Relaxed crystal structures

ZnGa4As4Te (I-4), relaxed in r2SCAN:
{"group": "I-4", "cell": {"a": 9.11, "c": 5.765}, "sites": [["Zn", "2a", 0, 0, 0], ["Te", "2c", 0, 0.5, 0.25], ["Ga", "8g", 0.3921, 0.2158, 0.0286], ["As", "8g", 0.1945, 0.1011, 0.2499]]}

ZnAl4As4Te (I-4), relaxed in r2SCAN:
{"group": "I-4", "cell": {"a": 9.12, "c": 5.771}, "sites": [["Zn", "2a", 0, 0, 0], ["Te", "2c", 0, 0.5, 0.25], ["Al", "8g", 0.3922, 0.216, 0.0273], ["As", "8g", 0.196, 0.1013, 0.2508]]}

ZnAl3SnAs5 (C222), relaxed in r2SCAN:
{"group": "C222", "cell": {"a": 5.768, "b": 28.743, "c": 5.76}, "sites": [["Al", "2a", 0, 0, 0], ["Al", "2c", 0.5, 0, 0.5], ["Zn", "4g", 0, 0.4054, 0], ["Al", "4h", 0, 0.0947, 0.5], ["Sn", "4g", 0, 0.1947, 0], ["Al", "4h", 0, 0.3032, 0.5], ["As", "8l", 0.2504, 0.0487, 0.2491], ["As", "8l", 0.2648, 0.1446, 0.7372], ["As", "4k", 0.25, 0.25, 0.2676]]}

PtZnAl4As4 (I-4), relaxed in r2SCAN:
{"group": "I-4", "cell": {"a": 8.946, "c": 5.629}, "sites": [["Zn", "2a", 0, 0, 0], ["Pt", "2c", 0, 0.5, 0.25], ["Al", "8g", 0.3989, 0.2018, 1.0026], ["As", "8g", 0.201, 0.0998, 0.2496]]}

PdZnAl4As4 (I-4), relaxed in r2SCAN:
{"group": "I-4", "cell": {"a": 8.955, "c": 5.637}, "sites": [["Zn", "2a", 0, 0, 0], ["Pd", "2c", 0, 0.5, 0.25], ["Al", "8g", 0.3984, 0.2031, 0.0044], ["As", "8g", 0.2007, 0.0999, 0.2494]]}

ZnIn4As4Te (I-4), relaxed in r2SCAN:
{"group": "I-4", "cell": {"a": 9.656, "c": 6.11}, "sites": [["Zn", "2a", 0, 0, 0], ["Te", "2c", 0, 0.5, 0.25], ["In", "8g", 0.3916, 0.219, 0.0285], ["As", "8g", 0.1861, 0.097, 0.2345]]}

ZnIn4As4Te (Cc), relaxed in r2SCAN:
{"group": "Cc", "cell": {"a": 21.549, "b": 7.463, "c": 11.161, "beta": 140.59}, "sites": [["Zn", "4a", 0, 0.1642, 0], ["As", "4a", 0.0443, 0.8505, 0.1154], ["As", "4a", 0.1382, 0.3259, 0.1105], ["As", "4a", 0.9509, 0.3245, 0.112], ["As", "4a", 0.8571, 0.1636, 0.6454], ["Te", "4a", 0.247, 0.8322, 0.1192], ["In", "4a", 0.1934, 0.1992, 0.983], ["In", "4a", 0.08, 0.6553, 0.9791], ["In", "4a", 0.3014, 0.6505, 0.9793], ["In", "4a", 0.4089, 0.8341, 0.5271]]}

ZnIn2SiAs4 (I-4), relaxed in r2SCAN:
{"group": "I-4", "cell": {"a": 5.843, "c": 11.577}, "sites": [["In", "2a", 0, 0, 0], ["In", "2c", 0, 0.5, 0.25], ["Zn", "2b", 0, 0, 0.5], ["Si", "2d", 0, 0.5, 0.75], ["As", "8g", 0.2416, 0.2843, 0.8735]]}
